Relaxed crystal structures

VReS4 (Pmma), relaxed in r2SCAN+rVV10:
{"group": "Pmma", "cell": {"a": 12.354, "b": 3.112, "c": 5.409}, "sites": [["V", "2e", 0.25, 0, 0.3347], ["Re", "2f", 0.25, 0.5, 0.8361], ["S", "4i", 0.1271, 0, 0.6628], ["S", "4j", 0.1275, 0.5, 0.1716]]}

VWReS6 (P63/m), relaxed in r2SCAN+rVV10:
{"group": "P6_3/m", "cell": {"a": 5.438, "c": 12.517}, "sites": [["W", "2a", 0, 0, 0.25], ["V", "2c", "1/3", "2/3", 0.25], ["Re", "2d", "2/3", "1/3", 0.25], ["S", "12i", 0.336, 0.9958, 0.1279]]}

NaVW2S6 (P63/mcm), relaxed in r2SCAN+rVV10:
{"group": "P6_3/mcm", "cell": {"a": 5.514, "c": 14.724}, "sites": [["V", "2a", 0, 0, 0.25], ["Na", "2b", 0, 0, 0], ["W", "4c", "1/3", "2/3", 0.25], ["S", "12k", 0.329, 0, 0.1465]]}

VWReSe3S3 (P63), relaxed in r2SCAN+rVV10:
{"group": "P6_3", "cell": {"a": 5.559, "c": 12.825}, "sites": [["W", "2a", 0, 0, 0.25], ["V", "2b", "1/3", "2/3", 0.2508], ["Re", "2b", "1/3", "2/3", 0.7509], ["S", "6c", 0.3363, 0.9963, 0.1343], ["Se", "6c", 0.3356, 0.9959, 0.3806]]}

CaV2W4S12 (P-31m), relaxed in r2SCAN+rVV10:
{"group": "P-31m", "cell": {"a": 5.518, "c": 13.402}, "sites": [["Ca", "1a", 0, 0, 0], ["V", "2e", 0, 0, 0.2672], ["W", "4h", "1/3", "2/3", 0.2687], ["S", "6k", 0.3326, 0, 0.1544], ["S", "6k", 0.3263, 0, 0.3821]]}

CsVW2S6 (P-62m), relaxed in r2SCAN+rVV10:
{"group": "P-62m", "cell": {"a": 5.521, "c": 8.928}, "sites": [["V", "1a", 0, 0, 0], ["Cs", "1b", 0, 0, 0.5], ["W", "2c", "1/3", "2/3", 0], ["S", "6i", 0.3291, 0, 0.1706]]}

VS (Cmcm), relaxed in r2SCAN+rVV10:
{"group": "Cmcm", "cell": {"a": 3.644, "b": 5.906, "c": 11.699}, "sites": [["V", "8f", 0, 0.3451, 0.1278], ["S", "4a", 0, 0, 0], ["S", "4c", 0, 0.6879, 0.25]]}
